Relaxed structures: Fr2PtTe2

One point defect at a time was put into Fr2PtTe2: Pt vacancy; Fr vacancy; Fr interstitial. The perfect cell has 35 atoms. Its lattice was held, and the atoms relaxed.

Fr2PtTe2 (Immm), relaxed in r2SCAN:
{"group": "Immm", "cell": {"a": 4.079, "b": 8.561, "c": 11.54}, "sites": [["Fr", "4i", 0, 0, 0.3016], ["Pt", "2b", 0, 0.5, 0.5], ["Te", "4g", 0, 0.2014, 0]]}

Fr2PtTe2 (Immm), relaxed in PBEsol:
{"group": "Immm", "cell": {"a": 4.056, "b": 8.309, "c": 11.323}, "sites": [["Fr", "4i", 0, 0, 0.3015], ["Pt", "2b", 0, 0.5, 0.5], ["Te", "4g", 0, 0.2048, 0]]}

Fr2PtTe2 (Immm), relaxed in r2SCAN+rVV10:
{"group": "Immm", "cell": {"a": 4.054, "b": 8.414, "c": 11.401}, "sites": [["Fr", "4i", 0, 0, 0.3012], ["Pt", "2b", 0, 0.5, 0.5], ["Te", "4g", 0, 0.2049, 0]]}

A neutral Pt vacancy in Fr2PtTe2 (Immm), 35-atom cell, spin-polarized, relaxed in r2SCAN:
{"group": "C2/m", "cell": {"a": 22.117, "b": 11.54, "c": 11.825, "beta": 110.84}, "sites": [["Fr", "4g", 0, 0.1967, 0], ["Fr", "8j", 0.0709, 0.3031, 0.428], ["Fr", "8j", 0.1422, 0.1979, 0.8501], ["Fr", "8j", 0.2131, 0.3009, 0.2881], ["Pt", "4i", 0.0706, 0.5, 0.9301], ["Pt", "4i", 0.1493, 0, 0.3475], ["Pt", "4i", 0.2113, 0.5, 0.7906], ["Te", "4i", 0.0216, 0, 0.2874], ["Te", "4i", 0.0577, 0.5, 0.145], ["Te", "4i", 0.083, 0.5, 0.7144], ["Te", "4i", 0.1314, 0, 0.5578], ["Te", "4i", 0.1604, 0, 0.1326], ["Te", "4i", 0.1991, 0.5, 0.0059], ["Te", "4i", 0.2233, 0.5, 0.5751]]}

A neutral Pt vacancy in Fr2PtTe2 (Immm), 35-atom cell, spin-polarized, relaxed in PBEsol (doubtful):
{"group": "C2/m", "cell": {"a": 21.918, "b": 11.323, "c": 11.613, "beta": 112.04}, "sites": [["Fr", "4g", 0, 0.1951, 0], ["Fr", "8j", 0.0712, 0.3025, 0.428], ["Fr", "8j", 0.1421, 0.1976, 0.8509], ["Fr", "8j", 0.2136, 0.3016, 0.2879], ["Pt", "4i", 0.0709, 0.5, 0.9295], ["Pt", "4i", 0.1463, 0, 0.3497], ["Pt", "4i", 0.2124, 0.5, 0.7889], ["Te", "4i", 0.0177, 0, 0.2866], ["Te", "4i", 0.0585, 0.5, 0.1467], ["Te", "4i", 0.0827, 0.5, 0.7114], ["Te", "4i", 0.1305, 0, 0.5642], ["Te", "4i", 0.1581, 0, 0.1326], ["Te", "4i", 0.2005, 0.5, 0.0066], ["Te", "4i", 0.2244, 0.5, 0.5712]]}

A neutral Pt vacancy in Fr2PtTe2 (Immm), 35-atom cell, spin-polarized, relaxed in r2SCAN+rVV10:
{"group": "C2/m", "cell": {"a": 21.949, "b": 11.401, "c": 11.686, "beta": 111.4}, "sites": [["Fr", "4g", 0, 0.1974, 0], ["Fr", "8j", 0.0709, 0.3028, 0.4282], ["Fr", "8j", 0.1423, 0.1985, 0.8511], ["Fr", "8j", 0.2135, 0.3007, 0.2883], ["Pt", "4i", 0.0709, 0.5, 0.9297], ["Pt", "4i", 0.1482, 0, 0.3489], ["Pt", "4i", 0.2119, 0.5, 0.79], ["Te", "4i", 0.0194, 0, 0.2872], ["Te", "4i", 0.0586, 0.5, 0.1472], ["Te", "4i", 0.0825, 0.5, 0.7117], ["Te", "4i", 0.1305, 0, 0.5613], ["Te", "4i", 0.1587, 0, 0.1315], ["Te", "4i", 0.2005, 0.5, 0.0079], ["Te", "4i", 0.2231, 0.5, 0.5719]]}

A neutral Fr vacancy in Fr2PtTe2 (Immm), 35-atom cell, relaxed in r2SCAN:
{"group": "C2", "cell": {"a": 22.117, "b": 11.54, "c": 11.825, "beta": 110.84}, "sites": [["Fr", "2b", 0, 0.117, 0.5], ["Fr", "4c", 0.0703, 0.629, 0.9232], ["Fr", "4c", 0.0733, 0.2323, 0.9277], ["Fr", "4c", 0.1238, 0.7249, 0.377], ["Fr", "4c", 0.142, 0.124, 0.3602], ["Fr", "4c", 0.2129, 0.6283, 0.7798], ["Fr", "4c", 0.2204, 0.2336, 0.7805], ["Pt", "2a", 0, 0.9332, 0], ["Pt", "4c", 0.0716, 0.4226, 0.4271], ["Pt", "4c", 0.1457, 0.9329, 0.8667], ["Pt", "4c", 0.2128, 0.4291, 0.2787], ["Te", "4c", 0.0175, 0.9327, 0.7889], ["Te", "4c", 0.0569, 0.4265, 0.6403], ["Te", "4c", 0.0844, 0.4257, 0.2105], ["Te", "4c", 0.1285, 0.9298, 0.0793], ["Te", "4c", 0.1588, 0.9328, 0.6523], ["Te", "4c", 0.2014, 0.4251, 0.4953], ["Te", "4c", 0.226, 0.4306, 0.0631]]}

A neutral Fr vacancy in Fr2PtTe2 (Immm), 35-atom cell, relaxed in PBEsol:
{"group": "C2", "cell": {"a": 21.918, "b": 11.323, "c": 11.613, "beta": 112.04}, "sites": [["Fr", "2b", 0, 0.1167, 0.5], ["Fr", "4c", 0.0701, 0.6287, 0.9229], ["Fr", "4c", 0.0728, 0.2318, 0.9279], ["Fr", "4c", 0.1269, 0.7262, 0.3739], ["Fr", "4c", 0.1419, 0.1247, 0.3599], ["Fr", "4c", 0.2124, 0.6282, 0.7798], ["Fr", "4c", 0.219, 0.2334, 0.7816], ["Pt", "2a", 0, 0.9332, 0], ["Pt", "4c", 0.0718, 0.4228, 0.4275], ["Pt", "4c", 0.1457, 0.9327, 0.8666], ["Pt", "4c", 0.2129, 0.4294, 0.2794], ["Te", "4c", 0.0163, 0.932, 0.7862], ["Te", "4c", 0.0576, 0.4257, 0.6428], ["Te", "4c", 0.0835, 0.4265, 0.2084], ["Te", "4c", 0.1296, 0.9294, 0.0815], ["Te", "4c", 0.1576, 0.9321, 0.6491], ["Te", "4c", 0.2024, 0.4257, 0.4986], ["Te", "4c", 0.225, 0.4304, 0.0612]]}

A neutral Fr vacancy in Fr2PtTe2 (Immm), 35-atom cell, relaxed in r2SCAN+rVV10:
{"group": "C2", "cell": {"a": 21.949, "b": 11.401, "c": 11.686, "beta": 111.4}, "sites": [["Fr", "2b", 0, 0.1198, 0.5], ["Fr", "4c", 0.0703, 0.6292, 0.9238], ["Fr", "4c", 0.0729, 0.2316, 0.9274], ["Fr", "4c", 0.1264, 0.7251, 0.3743], ["Fr", "4c", 0.1421, 0.1241, 0.3602], ["Fr", "4c", 0.2129, 0.6286, 0.7804], ["Fr", "4c", 0.2192, 0.2327, 0.7813], ["Pt", "2a", 0, 0.9327, 0], ["Pt", "4c", 0.0719, 0.4232, 0.4276], ["Pt", "4c", 0.1455, 0.9327, 0.8665], ["Pt", "4c", 0.2134, 0.4287, 0.2799], ["Te", "4c", 0.0163, 0.932, 0.786], ["Te", "4c", 0.0575, 0.4288, 0.6426], ["Te", "4c", 0.0839, 0.4254, 0.2087], ["Te", "4c", 0.1295, 0.9294, 0.0816], ["Te", "4c", 0.157, 0.9321, 0.6491], ["Te", "4c", 0.2027, 0.4245, 0.4987], ["Te", "4c", 0.2253, 0.4306, 0.0616]]}

A neutral Fr interstitial in Fr2PtTe2 (Immm), 35-atom cell, relaxed in r2SCAN:
36
Lattice="0 0 11.54 -8.157 -8.5611 0 10.1963 -4.2805 5.77" pbc="T T T"
Fr -1.791 -4.831 2.38
Fr 0.051 -8.593 3.473
Fr -4.132 -8.604 3.565
Fr -0.024 -0.09 3.636
Te 6.098 -6.095 5.254
Te 6.136 -2.615 5.259
Pt 8.1 -4.373 5.632
Pt 4.136 -4.339 5.628
Pt -4.046 -4.407 5.817
Te 1.899 -11.152 5.89
Te -2.007 -6.152 5.868
Te 2.182 -6.122 5.884
Pt 0.092 -4.455 5.94
Te -1.919 -2.737 5.926
Te 2.091 -2.64 5.963
Fr 3.974 -8.959 8.044
Fr 0.121 -8.314 8.053
Fr -4.334 -8.172 8.14
Fr 6.366 -6.09 8.805
Fr 5.883 -2.617 8.815
Fr -1.989 -4.394 9.341
Fr 2.059 -4.346 9.401
Te 4.043 -10.376 11.531
Pt 2.039 -8.639 11.515
Te 0.034 -6.904 11.539
Te 4.083 -6.941 11.545
Te -0.001 -10.335 11.561
Pt -2.072 -8.595 11.591
Te -4.112 -6.851 11.631
Pt -6.213 -8.545 11.711
Te -0.057 -1.798 11.741
Te 3.954 -1.702 11.695
Fr 6.115 -4.358 13.447
Fr 10.073 -4.399 14.007
Fr 2.154 -4.323 13.996
Fr 4.032 -8.683 15.003

A neutral Fr interstitial in Fr2PtTe2 (Immm), 35-atom cell, relaxed in PBEsol:
36
Lattice="0 0 11.3229 -8.1127 -8.3091 0 10.1409 -4.1546 5.6615" pbc="T T T"
Fr -1.771 -4.69 2.338
Fr 0.057 -8.333 3.41
Fr -4.111 -8.348 3.497
Fr -0.024 -0.088 3.564
Te 6.053 -5.948 5.15
Te 6.109 -2.508 5.162
Pt 8.054 -4.256 5.524
Pt 4.11 -4.201 5.521
Pt -4.023 -4.279 5.709
Te 1.878 -10.798 5.778
Te -1.998 -6.002 5.762
Te 2.177 -5.971 5.768
Pt 0.092 -4.335 5.829
Te -1.905 -2.637 5.816
Te 2.07 -2.533 5.846
Fr 3.942 -8.697 7.89
Fr 0.132 -8.066 7.903
Fr -4.317 -7.937 7.982
Fr 6.33 -5.926 8.647
Fr 5.858 -2.529 8.666
Fr -1.977 -4.27 9.164
Fr 2.05 -4.218 9.214
Te -0.001 -10.054 11.347
Te 4.021 -10.094 11.309
Pt 2.03 -8.38 11.295
Te 0.035 -6.673 11.321
Te 4.065 -6.71 11.326
Pt -2.061 -8.338 11.379
Te -4.088 -6.618 11.414
Pt -6.181 -8.282 11.494
Te -0.049 -1.774 11.516
Te 3.93 -1.67 11.476
Fr 6.083 -4.225 13.201
Fr 10.022 -4.267 13.744
Fr 2.141 -4.199 13.732
Fr 4.001 -8.44 14.715

A neutral Fr interstitial in Fr2PtTe2 (Immm), 35-atom cell, relaxed in r2SCAN+rVV10:
36
Lattice="0 0 11.4005 -8.1089 -8.4141 0 10.1361 -4.207 5.7003" pbc="T T T"
Fr -1.788 -4.743 2.357
Fr 0.06 -8.429 3.427
Fr -4.11 -8.444 3.513
Fr -0.023 -0.087 3.586
Te 6.058 -6.026 5.187
Te 6.106 -2.541 5.179
Pt 4.116 -4.262 5.561
Pt 8.049 -4.305 5.566
Pt -4.02 -4.331 5.748
Te 1.88 -10.937 5.823
Te -1.992 -6.074 5.799
Te 2.179 -6.044 5.816
Pt 0.098 -4.382 5.872
Te -1.899 -2.668 5.864
Te 2.082 -2.562 5.893
Fr 3.958 -8.785 7.948
Fr 0.122 -8.183 7.97
Fr -4.311 -8.034 8.047
Fr 6.343 -5.972 8.706
Fr 5.835 -2.565 8.697
Fr -1.972 -4.336 9.222
Fr 2.046 -4.267 9.279
Te -0.003 -10.186 11.424
Te 4.018 -10.223 11.382
Pt 2.027 -8.492 11.37
Te 0.035 -6.761 11.402
Te 4.057 -6.797 11.402
Pt -2.063 -8.447 11.456
Te -4.091 -6.707 11.489
Pt -6.181 -8.397 11.573
Te -0.059 -1.801 11.604
Te 3.924 -1.698 11.558
Fr 6.076 -4.288 13.291
Fr 2.132 -4.255 13.83
Fr 10.019 -4.319 13.84
Fr 4.001 -8.548 14.809
